Relaxed point defects in SeSc2In (P4/nmm)

Each is one defect in a periodic cell, named by the atoms that it adds and removes. Nearby atoms may have rearranged, and its site needn't be the most stable one. Unless it was free, the lattice is the bulk crystal's, which may come from another functional.

One Se vacancy (In16Sc32Se15), relaxed in r2SCAN:
63
Lattice="7.8534 7.8534 0 -7.8534 7.8534 0 0 0 11.5784" pbc="T T T"
Se 0.982 4.915 1.132
Se -2.939 8.835 1.132
Se 0.982 8.835 1.147
Se 4.902 8.835 1.132
Se 0.982 12.755 1.132
Se -2.945 4.908 1.199
Se 4.908 4.908 1.199
Sc -1.017 2.98 1.673
Sc 2.98 2.98 1.673
Sc -4.873 6.837 1.673
Sc 6.837 6.837 1.673
Sc -0.984 6.869 1.73
Sc 2.948 6.869 1.73
Sc -0.984 10.801 1.73
Sc 2.948 10.801 1.73
Sc 0.982 0.982 3.414
Sc 0.982 4.906 3.739
Sc -2.948 8.835 3.739
Sc 4.911 8.835 3.739
Sc 0.982 12.765 3.739
Sc 0.982 8.835 3.754
Sc -2.945 4.908 3.853
Sc 4.908 4.908 3.853
In -0.91 2.873 4.786
In 2.873 2.873 4.786
In -4.98 6.944 4.786
In -0.971 6.882 4.813
In 2.934 6.882 4.813
In 6.944 6.944 4.786
In -0.971 10.788 4.813
In 2.934 10.788 4.813
In 0.982 0.982 6.542
In 0.982 4.918 6.771
In -2.935 8.835 6.771
In 0.982 8.835 6.78
In 4.898 8.835 6.771
In 0.982 12.752 6.771
In -2.945 4.908 6.873
In 4.908 4.908 6.873
Sc -0.965 2.929 7.826
Sc 2.929 2.929 7.826
Sc -4.925 6.888 7.826
Sc -0.978 6.876 7.843
Sc 2.941 6.876 7.843
Sc 6.888 6.888 7.826
Sc -0.978 10.794 7.843
Sc 2.941 10.794 7.843
Sc 0.982 0.982 9.76
Sc -2.945 4.908 9.936
Sc 0.982 4.897 9.863
Sc 4.908 4.908 9.936
Sc -2.957 8.835 9.863
Sc 0.982 8.835 9.887
Sc 4.92 8.835 9.863
Sc 0.982 12.773 9.863
Se -0.942 2.906 10.458
Se 2.906 2.906 10.458
Se -4.948 6.911 10.458
Se -0.984 6.87 10.456
Se 2.947 6.87 10.456
Se 6.911 6.911 10.458
Se -0.984 10.8 10.456
Se 2.947 10.8 10.456
